Relaxed structures: Pm-3m LaAlO3(110) on F-43m HfPdSn(110)

3 cells of LaAlO3(110) on 2 of HfPdSn(110), with [1-11] along [001]; the film is strained by −3.6% and −3.6% in the plane and +2.0% along its normal. The learned potential PET-MAD placed the film on the substrate, for up to three pairs of terminations. DFT then relaxed up to 6 Å on each side of the interface, with the rest of the substrate held and the rest of the film rigid, and the same atoms of each slab alone.

The interface (21 Al, 20 Hf, 21 La, 63 O, 20 Pd and 20 Sn atoms), relaxed in r2SCAN+rVV10:
165
Lattice="0 6.301 0 -8.911 0 0 0 0 53.76" pbc="T T F"
Sn -6.681 6.199 6.51
Sn -2.226 6.199 6.51
Pd -8.91 1.553 6.789
Pd -4.455 1.553 6.789
Hf -6.679 3.116 6.821
Hf -2.224 3.116 6.821
Hf -8.909 0.003 8.89
Hf -4.453 0.003 8.89
Sn -4.455 3.163 8.941
Sn 0 3.163 8.941
Pd -6.684 4.73 8.966
Pd -2.228 4.73 8.966
Sn -6.683 0 11.168
Sn -2.228 0 11.168
Pd -4.455 1.575 11.168
Pd 0 1.575 11.168
Hf -6.683 3.151 11.168
Hf -2.228 3.151 11.168
Hf -4.455 0 13.395
Hf 0 0 13.395
Sn -4.455 3.151 13.395
Sn 0 3.151 13.395
Pd -6.683 4.726 13.395
Pd -2.228 4.726 13.395
Sn -6.683 0 15.623
Sn -2.228 0 15.623
Pd -4.455 1.575 15.623
Pd 0 1.575 15.623
Hf -6.683 3.151 15.623
Hf -2.228 3.151 15.623
Hf -4.455 0 17.851
Hf 0 0 17.851
Sn -4.455 3.151 17.851
Sn 0 3.151 17.851
Pd -6.683 4.726 17.851
Pd -2.228 4.726 17.851
Sn -6.683 0 20.079
Sn -2.228 0 20.079
Pd -4.455 1.575 20.079
Pd 0 1.575 20.079
Hf -6.683 3.151 20.079
Hf -2.228 3.151 20.079
Hf -4.452 0.004 22.319
Sn -8.905 3.163 22.3
Sn -4.455 3.164 22.299
Pd -6.677 4.739 22.315
Pd -2.224 4.733 22.305
Hf -8.903 6.298 22.314
Sn -6.655 0.02 24.546
Sn -2.21 0.036 24.515
Pd -8.901 1.575 24.496
Pd -4.44 1.593 24.511
Hf -6.677 3.173 24.568
Hf -2.225 3.174 24.558
Sn -0.074 3.176 26.733
Pd -6.625 4.774 26.717
Pd -2.191 4.817 26.75
Hf -8.835 0.015 26.762
Hf -4.341 0.045 26.788
Sn -4.418 3.157 26.796
O -3.925 0.289 28.723
O -8.569 0.44 28.675
O -6.814 4.478 28.899
La -7.67 2.514 29.771
La -1.75 0.402 29.915
O -3.186 2.545 29.871
La -4.795 4.644 29.911
Al -7.693 5.67 29.93
O -6.222 0.536 29.962
Al -4.648 1.433 29.966
Al -1.757 3.582 30.039
O -0.318 4.595 30.009
O -0.993 2.454 31.19
O -5.446 2.612 31.163
O -2.527 4.667 31.241
O -8.451 0.397 31.314
O -3.982 0.479 31.366
O -6.955 4.708 31.403
La -6.221 0.439 32.632
Al -0.248 1.466 32.633
O -7.679 2.528 32.627
Al -6.204 3.596 32.642
O -1.747 0.429 32.662
La -3.238 2.532 32.687
O -4.703 4.628 32.68
La -0.227 4.642 32.651
Al -3.237 5.693 32.675
O -8.425 0.434 34.022
O -3.955 0.43 34.047
O -5.441 2.517 33.977
O -1.006 2.538 33.983
O -2.478 4.627 34.006
O -6.934 4.611 34.055
O -6.198 0.435 35.381
La -1.742 0.435 35.381
Al -4.713 1.486 35.381
La -7.683 2.536 35.381
O -3.227 2.536 35.381
Al -1.742 3.586 35.381
La -4.713 4.636 35.381
O -0.257 4.636 35.381
Al -7.683 5.686 35.381
O -8.425 0.435 36.742
O -3.97 0.435 36.742
O -5.455 2.536 36.742
O -1 2.536 36.742
O -6.94 4.636 36.742
O -2.485 4.636 36.742
La -6.198 0.435 38.104
O -1.742 0.435 38.104
Al -0.257 1.486 38.104
O -7.683 2.536 38.104
La -3.227 2.536 38.104
Al -6.198 3.586 38.104
O -4.713 4.636 38.104
La -0.257 4.636 38.104
Al -3.227 5.686 38.104
O -8.425 0.435 39.465
O -3.97 0.435 39.465
O -5.455 2.536 39.465
O -1 2.536 39.465
O -6.94 4.636 39.465
O -2.485 4.636 39.465
O -6.198 0.435 40.827
La -1.742 0.435 40.827
Al -4.713 1.486 40.827
La -7.683 2.536 40.827
O -3.227 2.536 40.827
Al -1.742 3.586 40.827
La -4.713 4.636 40.827
O -0.257 4.636 40.827
Al -7.683 5.686 40.827
O -8.412 0.42 42.206
O -3.953 0.413 42.151
O -5.442 2.52 42.206
O -0.982 2.513 42.151
O -6.923 4.614 42.151
O -2.471 4.621 42.206
La -6.207 0.444 43.511
O -1.736 0.427 43.546
O -7.676 2.527 43.546
La -3.236 2.545 43.511
O -4.706 4.628 43.546
La -0.266 4.645 43.511
Al -0.252 1.479 43.56
Al -6.192 3.58 43.56
Al -3.222 5.68 43.56
O -4.01 0.497 44.795
O -1.04 2.598 44.795
O -6.98 4.698 44.795
O -8.431 0.445 44.994
O -5.461 2.546 44.994
O -2.491 4.646 44.994
Al -4.634 1.375 46.245
Al -1.663 3.476 46.245
Al -7.604 5.576 46.245
La -1.769 0.471 46.323
La -7.71 2.571 46.323
La -4.739 4.671 46.323
O -6.306 0.591 46.503
O -3.336 2.691 46.503
O -0.366 4.791 46.503
O -3.787 0.173 47.346
O -0.817 2.273 47.346
O -6.758 4.373 47.346

The strained slab of Pm-3m LaAlO3(110) alone (21 Al, 21 La and 63 O atoms), relaxed in r2SCAN+rVV10:
105
Lattice="0 6.301 0 -8.911 0 0 0 0 32" pbc="T T F"
O -8.581 0.717 6.709
O -6.787 4.416 6.692
O -3.708 0.212 6.79
O -3.176 2.711 7.485
O -0.438 4.514 7.553
Al -7.678 5.717 7.643
La -1.646 0.403 7.738
La -4.808 4.727 7.696
O -6.14 0.561 7.83
La -7.638 2.55 7.768
Al -4.508 1.403 7.912
Al -1.794 3.587 8.109
O -5.35 2.642 9.04
O -1.024 2.45 9.167
O -6.969 4.696 9.243
O -2.48 4.694 9.247
O -8.446 0.326 9.277
O -3.904 0.584 9.383
La -6.2 0.433 10.526
O -7.644 2.523 10.483
Al -6.17 3.613 10.519
Al -0.226 1.464 10.577
O -4.702 4.679 10.597
La -0.185 4.68 10.633
Al -3.206 5.721 10.629
O -1.708 0.437 10.711
La -3.227 2.546 10.71
O -5.423 2.535 11.898
O -0.949 2.57 11.937
O -3.935 0.435 12.019
O -8.375 0.469 11.978
O -6.93 4.616 11.961
O -2.478 4.631 11.973
O -6.173 0.451 13.325
La -1.717 0.451 13.325
Al -4.688 1.501 13.325
La -7.658 2.551 13.325
O -3.202 2.551 13.325
Al -1.717 3.601 13.325
La -4.688 4.651 13.325
O -0.232 4.651 13.325
Al -7.658 5.701 13.325
O -8.4 0.451 14.687
O -3.945 0.451 14.687
O -5.43 2.551 14.687
O -0.975 2.551 14.687
O -6.915 4.651 14.687
O -2.46 4.651 14.687
La -6.173 0.451 16.049
O -1.717 0.451 16.049
Al -0.232 1.501 16.049
O -7.658 2.551 16.049
La -3.202 2.551 16.049
Al -6.173 3.601 16.049
O -4.688 4.651 16.049
La -0.232 4.651 16.049
Al -3.202 5.701 16.049
O -8.4 0.451 17.41
O -3.945 0.451 17.41
O -5.43 2.551 17.41
O -0.975 2.551 17.41
O -6.915 4.651 17.41
O -2.46 4.651 17.41
O -6.173 0.451 18.772
La -1.717 0.451 18.772
Al -4.688 1.501 18.772
La -7.658 2.551 18.772
O -3.202 2.551 18.772
Al -1.717 3.601 18.772
La -4.688 4.651 18.772
O -0.232 4.651 18.772
Al -7.658 5.701 18.772
O -3.928 0.428 20.096
O -0.957 2.528 20.096
O -6.898 4.629 20.096
O -8.387 0.435 20.151
O -5.417 2.535 20.151
O -2.446 4.636 20.151
O -1.71 0.442 21.491
La -6.182 0.46 21.455
Al -0.227 1.494 21.505
O -7.651 2.542 21.491
La -3.211 2.56 21.455
Al -6.167 3.595 21.505
O -4.681 4.643 21.491
La -0.241 4.66 21.455
Al -3.197 5.695 21.505
O -3.985 0.513 22.74
O -1.015 2.613 22.74
O -6.955 4.713 22.74
O -8.406 0.46 22.939
O -5.436 2.561 22.939
O -2.466 4.661 22.939
Al -4.609 1.391 24.19
Al -1.638 3.491 24.19
Al -7.579 5.591 24.19
La -1.744 0.486 24.267
La -7.685 2.586 24.267
La -4.714 4.687 24.267
O -6.281 0.606 24.448
O -3.311 2.706 24.448
O -0.341 4.806 24.448
O -3.762 0.188 25.291
O -0.792 2.288 25.291
O -6.732 4.389 25.291
